Relaxed structures from a DFT study of these cases:
- Mo(C6H6)2 adsorbed on a full inhibitor layer of (dimethylamino)trimethylsilane (bound by SiMe3(NMe2) + H* → SiC3H9* + C2H7N; 2.7 per nm²) on amorphous Al2O3 with 7.2 OH per nm²
- Mo(C6H6)2 adsorbed on a full inhibitor layer of (dimethylamino)trimethylsilane (bound by SiMe3(NMe2) + H* → SiC3H9* + C2H7N; 2.7 per nm²), less one molecule per cell, on amorphous Al2O3 with 7.2 OH per nm²
- the reaction Mo(C6H6)2 → Mo(C6H6)* + C6H6 at a full inhibitor layer of (dimethylamino)trimethylsilane (bound by SiMe3(NMe2) + H* → SiC3H9* + C2H7N; 2.7 per nm²), less one molecule per cell, on amorphous Al2O3 with 7.2 OH per nm²

They can include metastable forms and reference structures, such as a clean host or a free molecule. Learned potentials proposed many of the starting structures, and made any amorphous part.

A slab (Al36C18H42MoO61Si2), relaxed in r2SCAN+rVV10 with the first 52 atoms held:
160
Lattice="10.3634 0 0 -0.0736 10.699 0 0 0 30" pbc="T T F"
H 0.559 4.656 6
H 9.607 0.713 6.199
H 5.632 10.403 6.731
O 0.467 5.129 6.829
O 9.748 10.666 6.761
H 9.216 6.821 7.071
O 5.081 10.394 7.52
H 5.85 3.325 7.611
H 1.074 0.032 7.696
O 8.667 6.339 7.703
O 9.895 2.857 7.856
O 7.309 9.059 7.923
O 7.394 1.112 8.008
O 5.21 2.731 8.013
O 2.407 3.369 8.13
Al 9.449 4.684 8.081
Al 1.776 5.05 8.104
O 2.843 6.349 8.106
Al 8.641 10.293 8.097
O 1.708 0.529 8.281
Al 1.059 2.227 8.485
Al 5.694 1.061 8.626
O 7.882 4.029 8.639
O 9.609 8.793 8.656
Al 8.473 2.212 8.85
Al 5.698 9.097 8.78
Al 8.071 7.672 8.858
O 3.776 9.044 9.201
Al 3.864 3.176 9.336
O 0.419 4.942 9.326
O 9.387 0.712 9.424
Al 3.141 7.388 9.432
O 4.031 1.361 9.509
O 6.329 7.542 9.528
Al 2.936 10.63 9.5
O 5.972 10.427 9.972
Al 6.879 4.149 10.114
O 0.801 2.328 10.245
O 5.134 4.168 10.174
Al 10.305 8.272 10.16
O 1.593 7.613 10.329
O 9.011 7.104 10.36
O 7.605 2.534 10.503
O 2.728 4.054 10.619
Al 0.226 0.58 10.739
O 4.096 6.629 10.674
Al 0.954 4.024 10.781
O 1.936 10.629 10.955
O 7.274 5.504 11.122
Al 5.875 6.843 11.183
O 9.971 9.604 11.252
Al 4.009 4.947 11.604
Al 5.882 10.121 11.642
Al 8.891 5.93 11.712
O 10.06 4.547 11.955
Al 8.016 1.813 12.088
Al 1.994 7.275 12.075
O 9.734 1.306 12.219
O 6.373 8.455 12.195
O 4.385 10.545 12.506
O 6.874 0.558 12.583
O 2.472 5.645 12.552
O 5.229 5.976 12.616
O 0.279 7.432 12.658
Al 2.549 10.397 12.686
O 4.5 3.589 12.796
Al 10.105 9.137 12.9
O 2.75 8.53 13.063
O 7.636 3.116 13.179
O 2.306 1.436 13.317
O 8.618 5.932 13.521
O 0.895 10.235 13.527
Al 0.38 1.219 13.739
Al 3.518 2.546 13.798
Al 6.03 3.339 13.788
Al 9.677 4.341 13.83
Al 7.078 8.511 13.875
Al 5.37 0.23 14.041
O 8.828 8.623 13.963
Al 2.255 5.387 14.281
Al 5.15 6.147 14.322
O 0.217 2.888 14.385
Al 9.956 7.039 14.436
O 5.072 1.911 14.501
O 0.557 5.52 14.527
H 1.605 3.334 14.809
O 2.575 3.707 14.793
O 6.498 7.157 14.807
O 6.634 9.993 14.795
O 6.051 4.717 14.891
O 3.491 6.546 14.854
Al 2.856 8.334 14.932
O 3.902 9.983 14.915
O 9.478 0.824 15.015
Al 7.641 5.631 15.163
O 0.989 8.053 15.168
O 8.655 4.166 15.366
Al 8.04 10.657 15.703
Al 9.25 2.528 15.808
O 8.887 6.78 15.936
H 3.911 10.077 15.883
H 0.757 8.503 15.989
O 7.625 1.614 16.274
H 8.581 7.622 16.323
O 3.086 8.56 16.684
H 6.903 1.981 16.79
O 8.423 9.467 16.911
H 1.81 5.086 17.008
O 10.108 2.604 17.305
H 4.389 6.651 17.306
H 2.733 7.91 17.293
H 0.196 5.636 17.41
H 3.607 4.283 17.577
C 5.078 5.868 17.599
H 0.624 0.404 17.741
C 4.644 4.531 17.747
H 6.771 7.218 17.701
H 2.689 2.092 17.847
C 1.071 5.121 17.812
C 6.445 6.189 17.807
H 1.135 9.438 17.824
C 5.549 3.522 18.157
C 7.361 5.175 18.195
H 5.184 2.515 18.337
C 0.474 10.168 18.299
Si 0.632 3.393 18.405
C 6.91 3.846 18.397
H 8.401 5.42 18.359
Si 9.073 9.601 18.424
H 1.5 5.715 18.626
H 7.613 3.092 18.725
H 9.669 7.218 18.727
C 2.212 2.45 18.765
H 8.238 1.122 18.984
H 2.931 3.083 19.29
C 9.087 7.952 19.289
H 0.882 10.341 19.299
C 8.133 0.122 19.411
H 2.017 1.578 19.39
H 7 10.552 19.406
H 8.097 7.532 19.472
Mo 5.638 5.202 19.687
C 10.101 3.553 20.046
H 9.234 4.216 20.019
H 9.58 8.074 20.259
H 9.764 2.577 20.406
H 8.462 0.17 20.452
H 0.43 3.954 20.795
H 2.933 6.185 20.76
H 4.736 7.919 20.791
C 3.942 5.913 21.047
C 4.963 6.895 21.064
H 3.46 3.823 21.373
C 4.242 4.573 21.389
C 6.28 6.534 21.437
H 7.061 7.285 21.459
C 5.563 4.21 21.744
C 6.582 5.194 21.774
H 5.794 3.182 21.994
H 7.594 4.917 22.041

A slab (Al36C18H42MoO61Si2), relaxed in r2SCAN+rVV10 with the first 52 atoms held:
160
Lattice="10.3634 0 0 -0.0736 10.699 0 0 0 30" pbc="T T F"
H 0.559 4.656 6
H 9.607 0.713 6.199
H 5.632 10.403 6.731
O 0.467 5.129 6.829
O 9.748 10.666 6.761
H 9.216 6.821 7.071
O 5.081 10.394 7.52
H 5.85 3.325 7.611
H 1.074 0.032 7.696
O 8.667 6.339 7.703
O 9.895 2.857 7.856
O 7.309 9.059 7.923
O 7.394 1.112 8.008
O 5.21 2.731 8.013
O 2.407 3.369 8.13
Al 9.449 4.684 8.081
Al 1.776 5.05 8.104
O 2.843 6.349 8.106
Al 8.641 10.293 8.097
O 1.708 0.529 8.281
Al 1.059 2.227 8.485
Al 5.694 1.061 8.626
O 7.882 4.029 8.639
O 9.609 8.793 8.656
Al 8.473 2.212 8.85
Al 5.698 9.097 8.78
Al 8.071 7.672 8.858
O 3.776 9.044 9.201
Al 3.864 3.176 9.336
O 0.419 4.942 9.326
O 9.387 0.712 9.424
Al 3.141 7.388 9.432
O 4.031 1.361 9.509
O 6.329 7.542 9.528
Al 2.936 10.63 9.5
O 5.972 10.427 9.972
Al 6.879 4.149 10.114
O 0.801 2.328 10.245
O 5.134 4.168 10.174
Al 10.305 8.272 10.16
O 1.593 7.613 10.329
O 9.011 7.104 10.36
O 7.605 2.534 10.503
O 2.728 4.054 10.619
Al 0.226 0.58 10.739
O 4.096 6.629 10.674
Al 0.954 4.024 10.781
O 1.936 10.629 10.955
O 7.274 5.504 11.122
Al 5.875 6.843 11.183
O 9.971 9.604 11.252
Al 4.009 4.947 11.604
Al 5.881 10.122 11.642
Al 8.892 5.925 11.704
O 10.063 4.547 11.955
Al 8.008 1.815 12.092
Al 1.991 7.282 12.079
O 9.73 1.317 12.198
O 6.37 8.451 12.195
O 4.383 10.546 12.498
O 6.876 0.554 12.585
O 2.475 5.656 12.559
O 5.235 5.974 12.62
O 0.28 7.439 12.672
Al 2.549 10.399 12.693
O 4.498 3.598 12.798
Al 10.093 9.142 12.903
O 2.75 8.528 13.072
O 7.614 3.121 13.179
O 2.294 1.443 13.294
O 8.616 5.924 13.511
O 0.888 10.236 13.53
Al 0.368 1.221 13.714
Al 3.506 2.549 13.786
Al 6.014 3.337 13.802
Al 9.687 4.334 13.829
Al 7.066 8.511 13.877
Al 5.353 0.233 14.045
O 8.818 8.61 13.964
Al 2.247 5.401 14.288
Al 5.138 6.149 14.323
O 0.216 2.881 14.379
Al 9.955 7.047 14.449
O 5.058 1.916 14.492
O 0.545 5.519 14.529
H 1.599 3.339 14.789
O 2.565 3.72 14.763
O 6.494 7.146 14.81
O 6.608 9.982 14.799
O 9.394 0.83 14.911
O 6.031 4.719 14.929
O 3.494 6.543 14.881
Al 2.859 8.344 14.941
O 3.851 10.034 14.893
Al 7.645 5.623 15.097
O 0.999 8.04 15.192
O 8.641 4.147 15.362
Al 8.032 10.637 15.696
Al 9.22 2.487 15.781
O 8.857 6.748 15.938
H 3.851 10.126 15.864
H 0.823 8.365 16.084
O 7.619 1.571 16.332
H 8.55 7.587 16.335
H 2.489 1.72 16.549
O 3.129 8.596 16.673
O 8.471 9.444 16.867
H 0.285 5.214 17.061
H 7.17 1.803 17.151
O 10.126 2.45 17.244
H 6.183 3.658 17.316
H 2.037 5.236 17.277
H 3.077 7.897 17.324
H 3.45 2.926 17.412
C 2.621 2.22 17.514
H 0.705 0.266 17.705
C 1.093 4.926 17.736
H 4.006 6.123 17.755
H 1.212 9.304 17.836
H 8.211 5.034 17.895
Si 1.018 3.069 18.055
H 2.909 1.445 18.23
C 6.549 3.689 18.339
H 5.824 7.762 18.26
C 0.545 10.045 18.284
Si 9.129 9.512 18.383
H 9.763 7.143 18.539
C 7.671 4.495 18.666
H 0.98 5.503 18.657
C 4.301 6.304 18.784
H 8.434 1.057 19.096
H 5.01 2.36 19.117
C 5.351 7.213 19.069
H 8.106 7.329 19.098
C 9.092 7.796 19.103
H 0.944 10.239 19.284
C 8.237 0.031 19.421
C 5.874 2.967 19.36
H 7.085 10.551 19.364
H 2.877 4.894 19.619
C 3.668 5.597 19.838
C 0.821 2.745 19.888
Mo 5.885 5.161 19.919
C 8.095 4.602 20.013
H 0.718 1.674 20.074
H 9.446 7.814 20.138
H 10.299 3.237 20.293
H 8.932 5.242 20.261
C 5.769 7.402 20.409
H 1.692 3.093 20.452
H 8.451 10.669 20.475
H 6.577 8.09 20.632
C 6.316 3.064 20.704
C 7.421 3.884 21.031
C 4.093 5.784 21.175
H 5.788 2.527 21.483
C 5.148 6.685 21.46
H 3.618 5.229 21.976
H 7.744 3.973 22.061
H 5.482 6.824 22.481

A slab (Al36C18H42MoO61Si2), relaxed in r2SCAN+rVV10 with the first 52 atoms held:
160
Lattice="10.3634 0 0 -0.0736 10.699 0 0 0 30" pbc="T T F"
H 0.559 4.656 6
H 9.607 0.713 6.199
H 5.632 10.403 6.731
O 0.467 5.129 6.829
O 9.748 10.666 6.761
H 9.216 6.821 7.071
O 5.081 10.394 7.52
H 5.85 3.325 7.611
H 1.074 0.032 7.696
O 8.667 6.339 7.703
O 9.895 2.857 7.856
O 7.309 9.059 7.923
O 7.394 1.112 8.008
O 5.21 2.731 8.013
O 2.407 3.369 8.13
Al 9.449 4.684 8.081
Al 1.776 5.05 8.104
O 2.843 6.349 8.106
Al 8.641 10.293 8.097
O 1.708 0.529 8.281
Al 1.059 2.227 8.485
Al 5.694 1.061 8.626
O 7.882 4.029 8.639
O 9.609 8.793 8.656
Al 8.473 2.212 8.85
Al 5.698 9.097 8.78
Al 8.071 7.672 8.858
O 3.776 9.044 9.201
Al 3.864 3.176 9.336
O 0.419 4.942 9.326
O 9.387 0.712 9.424
Al 3.141 7.388 9.432
O 4.031 1.361 9.509
O 6.329 7.542 9.528
Al 2.936 10.63 9.5
O 5.972 10.427 9.972
Al 6.879 4.149 10.114
O 0.801 2.328 10.245
O 5.134 4.168 10.174
Al 10.305 8.272 10.16
O 1.593 7.613 10.329
O 9.011 7.104 10.36
O 7.605 2.534 10.503
O 2.728 4.054 10.619
Al 0.226 0.58 10.739
O 4.096 6.629 10.674
Al 0.954 4.024 10.781
O 1.936 10.629 10.955
O 7.274 5.504 11.122
Al 5.875 6.843 11.183
O 9.971 9.604 11.252
Al 4.009 4.947 11.604
Al 5.882 10.121 11.641
Al 8.892 5.93 11.712
O 10.061 4.548 11.955
Al 8.017 1.814 12.088
Al 1.994 7.275 12.075
O 9.734 1.305 12.22
O 6.375 8.455 12.194
O 4.386 10.546 12.505
O 6.874 0.559 12.583
O 2.473 5.645 12.554
O 5.229 5.976 12.616
O 0.279 7.431 12.657
Al 2.551 10.398 12.685
O 4.499 3.588 12.796
Al 10.107 9.136 12.9
O 2.749 8.531 13.062
O 7.635 3.116 13.178
O 2.308 1.436 13.319
O 8.619 5.933 13.522
O 0.898 10.235 13.525
Al 0.383 1.218 13.74
Al 3.519 2.547 13.8
Al 6.03 3.341 13.786
Al 9.678 4.341 13.831
Al 7.079 8.511 13.873
Al 5.375 0.231 14.039
O 8.829 8.626 13.963
Al 2.256 5.389 14.283
Al 5.149 6.15 14.322
O 0.217 2.887 14.384
Al 9.955 7.039 14.436
O 5.074 1.911 14.502
O 0.558 5.52 14.53
H 1.61 3.336 14.815
O 2.578 3.709 14.796
O 6.499 7.157 14.805
O 6.638 9.994 14.794
O 6.049 4.718 14.889
O 3.49 6.551 14.856
Al 2.852 8.338 14.932
O 3.909 9.979 14.914
O 9.489 0.819 15.022
Al 7.64 5.63 15.166
O 0.985 8.055 15.165
O 8.655 4.164 15.365
Al 8.047 10.652 15.703
Al 9.256 2.528 15.808
O 8.887 6.782 15.935
H 3.913 10.078 15.881
H 0.751 8.516 15.98
O 7.63 1.61 16.266
H 8.582 7.624 16.324
O 3.064 8.578 16.686
H 6.89 1.98 16.754
O 8.415 9.465 16.919
H 1.764 5.119 17.039
O 10.113 2.612 17.305
H 4.344 6.686 17.325
H 2.689 7.941 17.295
H 0.159 5.668 17.468
H 3.561 4.315 17.585
C 5.036 5.898 17.59
C 4.603 4.559 17.727
H 6.735 7.243 17.669
H 0.582 0.398 17.825
C 6.409 6.214 17.769
H 2.689 2.154 17.904
C 1.036 5.144 17.854
H 1.079 9.429 17.927
C 5.517 3.541 18.095
C 7.333 5.19 18.117
H 5.155 2.531 18.265
C 6.884 3.859 18.307
H 8.376 5.432 18.267
Si 0.601 3.408 18.429
C 0.413 10.166 18.385
Si 9.006 9.605 18.455
H 7.595 3.099 18.605
H 1.476 5.726 18.671
C 2.186 2.483 18.818
H 9.585 7.221 18.822
H 8.179 1.14 18.989
C 8.982 7.967 19.346
H 6.899 10.586 19.331
C 8.035 0.138 19.396
H 1.986 1.592 19.415
H 2.885 3.112 19.376
H 0.796 10.341 19.395
H 7.987 7.55 19.506
Mo 5.653 5.193 19.648
C 10.023 3.548 20.046
H 9.14 4.189 19.993
H 9.441 8.113 20.33
H 9.7 2.562 20.392
H 8.306 0.168 20.455
H 3.737 7.327 20.749
H 0.318 3.963 20.816
H 2.919 4.981 21.03
C 4.428 6.542 21.034
H 6.15 7.861 21.101
C 3.966 5.212 21.187
C 5.797 6.844 21.225
C 4.874 4.184 21.545
C 6.707 5.815 21.575
H 4.521 3.166 21.658
C 6.242 4.487 21.742
H 7.757 6.042 21.711
H 6.941 3.699 21.994

A slab (Al36C6H30O61Si2), relaxed in r2SCAN+rVV10 with the first 52 atoms held:
135
Lattice="10.3634 0 0 -0.0736 10.699 0 0 0 27.5" pbc="T T F"
H 0.559 4.656 6
H 9.607 0.713 6.199
H 5.632 10.403 6.731
O 0.467 5.129 6.829
O 9.748 10.666 6.761
H 9.216 6.821 7.071
O 5.081 10.394 7.52
H 5.85 3.325 7.611
H 1.074 0.032 7.696
O 8.667 6.339 7.703
O 9.895 2.857 7.856
O 7.309 9.059 7.923
O 7.394 1.112 8.008
O 5.21 2.731 8.013
O 2.407 3.369 8.13
Al 9.449 4.684 8.081
Al 1.776 5.05 8.104
O 2.843 6.349 8.106
Al 8.641 10.293 8.097
O 1.708 0.529 8.281
Al 1.059 2.227 8.485
Al 5.694 1.061 8.626
O 7.882 4.029 8.639
O 9.609 8.793 8.656
Al 8.473 2.212 8.85
Al 5.698 9.097 8.78
Al 8.071 7.672 8.858
O 3.776 9.044 9.201
Al 3.864 3.176 9.336
O 0.419 4.942 9.326
O 9.387 0.712 9.424
Al 3.141 7.388 9.432
O 4.031 1.361 9.509
O 6.329 7.542 9.528
Al 2.936 10.63 9.5
O 5.972 10.427 9.972
Al 6.879 4.149 10.114
O 0.801 2.328 10.245
O 5.134 4.168 10.174
Al 10.305 8.272 10.16
O 1.593 7.613 10.329
O 9.011 7.104 10.36
O 7.605 2.534 10.503
O 2.728 4.054 10.619
Al 0.226 0.58 10.739
O 4.096 6.629 10.674
Al 0.954 4.024 10.781
O 1.936 10.629 10.955
O 7.274 5.504 11.122
Al 5.875 6.843 11.183
O 9.971 9.604 11.252
Al 4.009 4.947 11.604
Al 5.88 10.123 11.642
Al 8.893 5.927 11.704
O 10.066 4.551 11.955
Al 8.007 1.817 12.092
Al 1.991 7.279 12.081
O 9.728 1.315 12.201
O 6.371 8.453 12.195
O 4.38 10.543 12.502
O 6.871 0.558 12.581
O 2.476 5.652 12.563
O 5.236 5.974 12.62
O 0.281 7.438 12.673
Al 2.545 10.395 12.689
O 4.496 3.598 12.802
Al 10.095 9.14 12.903
O 2.749 8.529 13.073
O 7.609 3.123 13.176
O 2.297 1.439 13.295
O 8.624 5.929 13.511
O 0.888 10.237 13.526
Al 0.372 1.221 13.715
Al 3.505 2.547 13.787
Al 6.014 3.339 13.807
Al 9.699 4.344 13.829
Al 7.069 8.516 13.876
Al 5.349 0.232 14.043
O 8.82 8.615 13.965
Al 2.255 5.394 14.294
Al 5.143 6.151 14.323
O 0.223 2.886 14.364
O 5.055 1.913 14.497
O 0.556 5.523 14.54
Al 9.96 7.049 14.455
H 1.604 3.334 14.804
O 2.571 3.71 14.783
O 6.5 7.15 14.805
O 6.613 9.995 14.789
O 9.415 0.836 14.935
O 6.038 4.722 14.93
O 3.497 6.545 14.877
Al 2.856 8.341 14.945
O 3.867 10.012 14.911
Al 7.653 5.624 15.094
O 0.994 8.05 15.189
O 8.652 4.153 15.356
Al 8.028 10.659 15.69
Al 9.256 2.509 15.782
O 8.858 6.756 15.941
H 3.881 10.098 15.881
H 0.83 8.374 16.085
O 7.626 1.61 16.305
H 8.538 7.599 16.315
O 3.088 8.576 16.691
O 8.409 9.459 16.87
H 7.051 1.856 17.03
H 2.941 2.348 17.092
O 10.192 2.498 17.221
H 1.973 5.113 17.16
H 3 7.835 17.29
H 0.277 5.454 17.515
C 1.181 4.975 17.901
C 2.548 2.269 18.11
H 0.561 10.52 18.206
Si 0.896 3.147 18.251
H 0.767 8.771 18.339
H 2.479 1.209 18.366
Si 8.732 9.446 18.486
H 8.67 6.977 18.729
C 0.207 9.627 18.727
H 3.286 2.724 18.778
H 1.491 5.501 18.809
H 8.333 1.125 18.984
H 7.065 7.678 18.986
H 6.847 0.151 19.099
C 8.133 7.818 19.175
C 7.92 0.168 19.316
H 0.473 9.728 19.783
C 0.251 2.959 19.996
H 9.661 3.478 20.122
H 0.09 1.906 20.241
H 8.288 7.769 20.256
H 8.032 0.125 20.402
H 0.95 3.368 20.729

A slab (Al36C6H30O61Si2), relaxed in r2SCAN+rVV10 with the first 52 atoms held:
135
Lattice="10.3634 0 0 -0.0736 10.699 0 0 0 27.5" pbc="T T F"
H 0.559 4.656 6
H 9.607 0.713 6.199
H 5.632 10.403 6.731
O 0.467 5.129 6.829
O 9.748 10.666 6.761
H 9.216 6.821 7.071
O 5.081 10.394 7.52
H 5.85 3.325 7.611
H 1.074 0.032 7.696
O 8.667 6.339 7.703
O 9.895 2.857 7.856
O 7.309 9.059 7.923
O 7.394 1.112 8.008
O 5.21 2.731 8.013
O 2.407 3.369 8.13
Al 9.449 4.684 8.081
Al 1.776 5.05 8.104
O 2.843 6.349 8.106
Al 8.641 10.293 8.097
O 1.708 0.529 8.281
Al 1.059 2.227 8.485
Al 5.694 1.061 8.626
O 7.882 4.029 8.639
O 9.609 8.793 8.656
Al 8.473 2.212 8.85
Al 5.698 9.097 8.78
Al 8.071 7.672 8.858
O 3.776 9.044 9.201
Al 3.864 3.176 9.336
O 0.419 4.942 9.326
O 9.387 0.712 9.424
Al 3.141 7.388 9.432
O 4.031 1.361 9.509
O 6.329 7.542 9.528
Al 2.936 10.63 9.5
O 5.972 10.427 9.972
Al 6.879 4.149 10.114
O 0.801 2.328 10.245
O 5.134 4.168 10.174
Al 10.305 8.272 10.16
O 1.593 7.613 10.329
O 9.011 7.104 10.36
O 7.605 2.534 10.503
O 2.728 4.054 10.619
Al 0.226 0.58 10.739
O 4.096 6.629 10.674
Al 0.954 4.024 10.781
O 1.936 10.629 10.955
O 7.274 5.504 11.122
Al 5.875 6.843 11.183
O 9.971 9.604 11.252
Al 4.009 4.947 11.604
Al 5.88 10.122 11.642
Al 8.893 5.927 11.704
O 10.066 4.552 11.956
Al 8.007 1.817 12.092
Al 1.991 7.278 12.081
O 9.728 1.315 12.2
O 6.369 8.453 12.195
O 4.38 10.542 12.501
O 6.87 0.558 12.581
O 2.476 5.652 12.563
O 5.235 5.974 12.62
O 0.28 7.436 12.671
Al 2.546 10.395 12.689
O 4.496 3.599 12.802
Al 10.095 9.139 12.903
O 2.748 8.528 13.073
O 7.609 3.122 13.177
O 2.297 1.44 13.294
O 8.623 5.928 13.511
O 0.889 10.236 13.525
Al 0.373 1.221 13.714
Al 3.505 2.548 13.787
Al 6.013 3.34 13.807
Al 9.699 4.344 13.829
Al 7.069 8.516 13.876
Al 5.35 0.234 14.042
O 8.82 8.614 13.964
Al 2.255 5.396 14.296
Al 5.142 6.152 14.324
O 0.223 2.886 14.364
O 5.054 1.914 14.498
O 0.555 5.523 14.541
Al 9.958 7.048 14.455
H 1.603 3.335 14.802
O 2.571 3.711 14.782
O 6.499 7.15 14.805
O 6.612 9.994 14.79
O 9.415 0.835 14.931
O 6.037 4.723 14.93
O 3.496 6.547 14.88
Al 2.853 8.344 14.945
O 3.866 10.015 14.908
Al 7.653 5.623 15.096
O 0.99 8.051 15.187
O 8.652 4.152 15.357
Al 8.03 10.657 15.688
Al 9.255 2.507 15.779
O 8.857 6.755 15.941
H 3.872 10.109 15.877
H 0.823 8.386 16.077
O 7.628 1.607 16.304
H 8.538 7.6 16.314
O 3.074 8.589 16.69
O 8.416 9.454 16.864
H 7.057 1.853 17.032
H 2.957 2.34 17.051
O 10.189 2.487 17.219
H 2.002 5.077 17.171
H 2.973 7.856 17.296
H 0.31 5.424 17.546
C 1.214 4.935 17.917
C 2.554 2.206 18.06
H 2.461 1.134 18.248
Si 0.917 3.104 18.243
H 0.745 8.742 18.347
H 0.549 10.495 18.265
Si 8.713 9.421 18.485
H 8.652 6.952 18.706
H 3.295 2.603 18.76
H 1.536 5.448 18.829
C 0.185 9.589 18.756
H 7.039 7.644 18.92
H 8.309 1.097 18.988
H 6.824 0.12 19.098
C 8.099 7.787 19.143
C 7.896 0.139 19.316
H 0.438 9.657 19.817
C 0.297 2.888 19.994
H 9.706 3.401 20.14
H 0.144 1.832 20.227
H 8.22 7.729 20.227
H 8.006 0.093 20.402
H 1.004 3.291 20.724

A slab (Al36C6H30O61Si2), relaxed in r2SCAN+rVV10 with the first 52 atoms held:
135
Lattice="10.3634 0 0 -0.0736 10.699 0 0 0 27.5" pbc="T T F"
H 0.559 4.656 6
H 9.607 0.713 6.199
H 5.632 10.403 6.731
O 0.467 5.129 6.829
O 9.748 10.666 6.761
H 9.216 6.821 7.071
O 5.081 10.394 7.52
H 5.85 3.325 7.611
H 1.074 0.032 7.696
O 8.667 6.339 7.703
O 9.895 2.857 7.856
O 7.309 9.059 7.923
O 7.394 1.112 8.008
O 5.21 2.731 8.013
O 2.407 3.369 8.13
Al 9.449 4.684 8.081
Al 1.776 5.05 8.104
O 2.843 6.349 8.106
Al 8.641 10.293 8.097
O 1.708 0.529 8.281
Al 1.059 2.227 8.485
Al 5.694 1.061 8.626
O 7.882 4.029 8.639
O 9.609 8.793 8.656
Al 8.473 2.212 8.85
Al 5.698 9.097 8.78
Al 8.071 7.672 8.858
O 3.776 9.044 9.201
Al 3.864 3.176 9.336
O 0.419 4.942 9.326
O 9.387 0.712 9.424
Al 3.141 7.388 9.432
O 4.031 1.361 9.509
O 6.329 7.542 9.528
Al 2.936 10.63 9.5
O 5.972 10.427 9.972
Al 6.879 4.149 10.114
O 0.801 2.328 10.245
O 5.134 4.168 10.174
Al 10.305 8.272 10.16
O 1.593 7.613 10.329
O 9.011 7.104 10.36
O 7.605 2.534 10.503
O 2.728 4.054 10.619
Al 0.226 0.58 10.739
O 4.096 6.629 10.674
Al 0.954 4.024 10.781
O 1.936 10.629 10.955
O 7.274 5.504 11.122
Al 5.875 6.843 11.183
O 9.971 9.604 11.252
Al 4.009 4.947 11.604
Al 5.879 10.122 11.641
Al 8.894 5.926 11.702
O 10.065 4.55 11.953
Al 8.007 1.816 12.091
Al 1.993 7.276 12.081
O 9.727 1.311 12.204
O 6.368 8.454 12.198
O 4.381 10.543 12.502
O 6.872 0.557 12.58
O 2.479 5.651 12.568
O 5.236 5.975 12.62
O 0.281 7.434 12.669
Al 2.546 10.394 12.689
O 4.495 3.598 12.802
Al 10.097 9.137 12.901
O 2.746 8.529 13.073
O 7.609 3.12 13.177
O 2.3 1.436 13.3
O 8.623 5.926 13.508
O 0.888 10.235 13.528
Al 0.373 1.22 13.718
Al 3.507 2.546 13.788
Al 6.013 3.342 13.806
Al 9.697 4.339 13.825
Al 7.072 8.522 13.879
Al 5.356 0.234 14.041
O 8.823 8.611 13.963
Al 2.259 5.394 14.302
Al 5.143 6.157 14.324
O 0.22 2.884 14.362
Al 9.957 7.044 14.448
O 5.059 1.913 14.497
O 0.555 5.519 14.536
H 1.622 3.335 14.832
O 2.582 3.709 14.791
O 6.502 7.154 14.806
O 6.622 10.004 14.793
O 6.036 4.726 14.928
O 3.498 6.552 14.881
Al 2.851 8.342 14.946
O 3.885 10 14.91
O 9.426 0.836 14.951
Al 7.652 5.623 15.09
O 0.989 8.04 15.19
O 8.65 4.153 15.355
Al 8.036 10.659 15.704
Al 9.269 2.513 15.784
O 8.86 6.75 15.94
H 3.898 10.077 15.88
H 0.824 8.354 16.089
O 7.649 1.604 16.345
H 8.538 7.606 16.287
O 3.06 8.6 16.692
O 8.405 9.434 16.858
H 0.994 5.495 17.024
H 7.12 1.848 17.105
O 10.222 2.563 17.218
H 2.936 7.873 17.303
H 2.4 4.475 17.404
C 1.478 4.903 17.807
H 8.674 5.008 18.319
H 0.049 7.591 18.273
Si 0.304 3.569 18.413
H 0.705 9.236 18.408
Si 8.583 9.233 18.48
H 1.748 5.576 18.626
H 7.423 7.042 18.56
H 6.289 8.372 18.814
C 10.296 8.555 18.778
H 9.041 0.942 18.887
C 7.294 8.01 19.05
C 9.153 4.423 19.109
C 8.418 0.171 19.346
H 7.373 0.495 19.296
H 2.009 2.027 19.328
H 8.425 3.703 19.492
C 1.168 2.586 19.747
H 0.126 8.385 19.841
H 9.4 5.11 19.923
H 7.344 7.835 20.127
H 0.496 1.866 20.219
H 8.682 0.105 20.404
H 1.559 3.239 20.531
